Relaxed surfaces of CdZn4Te5 (I-4m2)

Miller indices refer to the conventional cell with roughly a = 4.4 Å, c = 31.0 Å. A slab's termination, or an adsorbate's site, needn't be the most stable one. Unless it was free, the lattice is the bulk crystal's, which may come from another functional.

A (1 1 10) slab (5 Cd, 25 Te and 20 Zn atoms), relaxed in r2SCAN+rVV10:
50
Lattice="6.1505 0 0 0 21.8341 0 0 0 23.4061" pbc="T T F"
Te 1.642 0.013 6.868
Te 1.36 4.756 7.13
Te 1.484 8.986 7.241
Te 1.528 17.533 7.192
Te 1.496 13.256 7.269
Cd 2.706 2.419 7.708
Zn 2.768 19.715 7.796
Zn 2.69 6.816 7.923
Zn 2.723 11.113 7.985
Zn 2.747 15.397 7.956
Cd 0.216 0.204 9.276
Zn 0.128 4.665 9.446
Zn 0.16 17.532 9.434
Te 4.791 19.706 9.395
Te 4.695 6.797 9.55
Zn 0.11 8.942 9.478
Zn 0.144 13.244 9.521
Te 4.75 2.503 9.558
Te 4.729 11.101 9.601
Te 4.747 15.395 9.582
Te 1.629 0.332 11.741
Zn 3.193 2.467 11.689
Te 1.624 4.621 11.661
Zn 3.154 6.787 11.688
Te 1.588 8.928 11.703
Zn 3.154 11.07 11.718
Te 1.624 13.236 11.746
Zn 3.193 15.389 11.717
Te 1.629 17.524 11.665
Cd 3.216 19.845 11.703
Te 4.747 2.461 13.824
Te 4.729 6.756 13.805
Te 4.75 15.354 13.849
Zn 0.144 4.612 13.885
Zn 0.11 8.914 13.928
Te 4.695 11.059 13.856
Zn 0.16 0.324 13.972
Zn 0.128 13.191 13.96
Te 4.791 19.984 14.011
Cd 0.216 17.653 14.13
Zn 2.747 2.459 15.45
Zn 2.723 6.744 15.421
Zn 2.69 11.04 15.483
Zn 2.768 19.975 15.61
Cd 2.706 15.437 15.698
Te 1.496 4.6 16.137
Te 1.528 0.324 16.214
Te 1.484 8.871 16.165
Te 1.36 13.1 16.276
Te 1.642 17.843 16.538

A (100) slab (5 Cd, 25 Te and 20 Zn atoms), relaxed in r2SCAN+rVV10:
50
Lattice="4.3491 0 0 0 31.0028 0 0 0 23.0782" pbc="T T F"
Te 2.175 13.745 6.829
Te 2.175 1.875 6.984
Te 2.175 7.811 7.047
Te 2.175 20.279 7.039
Te 2.175 26.237 7.033
Cd 0 0.382 7.711
Zn 0 12.604 7.653
Zn 0 19.068 7.738
Zn 0 6.612 7.766
Zn 0 25.044 7.753
Cd 2.175 15.283 9.17
Zn 2.175 3.104 9.294
Zn 2.175 9.16 9.299
Zn 2.175 21.566 9.327
Zn 2.175 27.611 9.271
Te 0 29.137 9.303
Te 0 4.632 9.416
Te 0 10.687 9.386
Te 0 17.065 9.36
Te 0 23.09 9.428
Te 2.175 1.644 11.539
Zn 0 6.187 11.539
Te 2.175 7.713 11.539
Zn 0 12.201 11.539
Te 2.175 13.714 11.539
Zn 0 18.546 11.539
Te 2.175 20.08 11.539
Zn 0 24.664 11.539
Te 2.175 26.195 11.539
Cd 0 30.851 11.539
Te 0 4.632 13.662
Te 0 10.687 13.693
Te 0 17.065 13.719
Te 0 23.09 13.65
Zn 2.175 3.104 13.785
Zn 2.175 9.16 13.779
Zn 2.175 21.566 13.751
Zn 2.175 27.611 13.807
Te 0 29.137 13.775
Cd 2.175 15.283 13.908
Zn 0 6.612 15.312
Zn 0 19.068 15.34
Zn 0 25.044 15.325
Cd 0 0.382 15.367
Zn 0 12.604 15.426
Te 2.175 7.811 16.031
Te 2.175 20.279 16.039
Te 2.175 26.237 16.045
Te 2.175 1.875 16.094
Te 2.175 13.745 16.249

A (101) slab (3 Cd, 15 Te and 12 Zn atoms), relaxed in r2SCAN+rVV10 with the first 10 atoms held:
30
Lattice="4.3491 0 0 -2.1745 15.6532 0 0 0 26.6408" pbc="T T F"
Cd 2.175 15.049 11.497
Te 2.175 1.137 11.741
Zn 0 5.586 12.365
Te 2.175 7.071 12.574
Zn 0 11.53 13.199
Te 2.175 13.006 13.406
Zn 2.175 2.311 14.102
Te 0 3.798 14.31
Zn 2.175 8.255 14.936
Te 0 9.74 15.144
Te 2.175 2.031 7.244
Cd 0 0.523 7.827
Te 2.175 7.796 8.075
Zn 0 6.515 8.634
Te 2.175 13.614 8.888
Zn 0 12.36 9.5
Zn 2.175 2.885 9.748
Te 0 4.362 10.039
Zn 2.175 8.728 10.532
Te 0 10.245 10.863
Te 2.175 0.419 15.911
Cd 2.175 14.252 16.031
Zn 0 4.913 16.755
Te 2.175 6.405 16.792
Zn 0 11.012 17.607
Zn 2.175 2.138 17.838
Te 2.175 12.427 18.033
Te 0 3.212 18.735
Zn 2.175 8.162 18.71
Te 0 9.19 19.567

A (001) slab (2 Cd, 10 Te and 8 Zn atoms), relaxed in r2SCAN+rVV10 with the first 10 atoms held:
20
Lattice="6.1505 0 0 0 6.1505 0 0 0 29.8814" pbc="T T F"
Te 4.613 1.538 11.692
Te 1.538 4.613 11.692
Zn 0 0 13.192
Zn 3.075 3.075 13.192
Te 1.538 1.538 14.692
Te 4.613 4.613 14.692
Zn 3.075 0 16.194
Zn 0 3.075 16.194
Te 4.613 1.538 17.685
Te 1.538 4.613 17.685
Zn 0 0 8.534
Te 1.724 1.724 8.604
Te 4.427 4.427 8.604
Zn 3.075 0 10.169
Zn 0 3.075 10.169
Cd 0 0 19.453
Cd 3.075 3.075 19.453
Te 1.727 1.348 21.262
Zn 0 3.075 21.277
Te 4.423 4.803 21.262
